Relaxed point defects in NbN (P63/mmc)

Each is one defect in a periodic cell, named by the atoms that it adds and removes. Nearby atoms may have rearranged, and its site needn't be the most stable one. Unless it was free, the lattice is the bulk crystal's, which may come from another functional.

One interstitial F atom (FN36Nb36), relaxed in PBEsol with the lattice free:
73
Lattice="4.4635 7.7311 0 4.4635 -7.7311 0 0 0 -11.0424" pbc="T T T"
N 4.484 -2.577 -11.039
N 5.961 -0.018 -11.039
N 2.975 5.154 -11.039
Nb 4.293 -5.915 -9.652
Nb 2.987 -3.441 -9.652
Nb 5.961 -3.424 -9.652
Nb 1.498 -1.073 -9.652
Nb 4.488 -0.874 -9.652
Nb 7.434 -0.874 -9.652
F 1.498 0.853 -9.652
Nb 5.961 1.71 -9.652
Nb 3.166 1.816 -9.652
Nb 4.471 4.29 -9.652
N 4.484 -2.577 -8.266
N 5.961 -0.018 -8.266
N 4.504 2.589 -8.25
N 7.418 2.589 -8.25
N 5.961 5.112 -8.25
N 2.975 5.154 -8.266
N 5.961 -5.095 -8.23
N 3.042 -0.038 -8.23
N 8.88 -0.038 -8.23
Nb 4.477 -4.29 -6.877
Nb 2.996 -1.726 -6.877
Nb 5.961 -1.724 -6.884
Nb 4.481 0.845 -6.877
Nb 7.441 0.845 -6.877
Nb 1.498 0.853 -6.887
Nb 2.982 3.441 -6.877
Nb 5.961 3.43 -6.87
Nb 4.462 6.005 -6.877
N 2.986 -5.161 -5.504
N 1.498 -2.582 -5.504
N 4.478 -2.58 -5.505
N 0.011 -0.005 -5.508
N 2.984 -0.005 -5.508
N 5.961 -0.011 -5.505
N 1.498 2.57 -5.508
N 4.472 2.571 -5.504
N 2.981 5.151 -5.505
Nb 4.476 -6.02 -4.131
Nb 2.985 -3.442 -4.131
Nb 5.961 -3.445 -4.131
Nb 1.498 -0.862 -4.131
Nb 4.471 -0.863 -4.131
Nb 7.451 -0.863 -4.131
Nb 2.983 1.711 -4.131
Nb 5.961 1.713 -4.131
Nb 4.474 4.289 -4.131
N 2.986 -5.161 -2.758
N 1.498 -2.582 -2.758
N 4.478 -2.58 -2.758
N 0.011 -0.005 -2.754
N 2.984 -0.005 -2.754
N 5.961 -0.011 -2.758
N 1.498 2.57 -2.754
N 4.472 2.571 -2.758
N 2.981 5.151 -2.758
Nb 4.477 -4.29 -1.386
Nb 2.996 -1.726 -1.386
Nb 5.961 -1.724 -1.379
Nb 4.481 0.845 -1.386
Nb 7.441 0.845 -1.386
Nb 1.498 0.853 -1.375
Nb 2.982 3.441 -1.386
Nb 5.961 3.43 -1.393
Nb 4.462 6.005 -1.386
N 5.961 -5.095 -0.032
N 3.042 -0.038 -0.032
N 8.88 -0.038 -0.032
N 4.504 2.589 -0.012
N 7.418 2.589 -0.012
N 5.961 5.112 -0.012
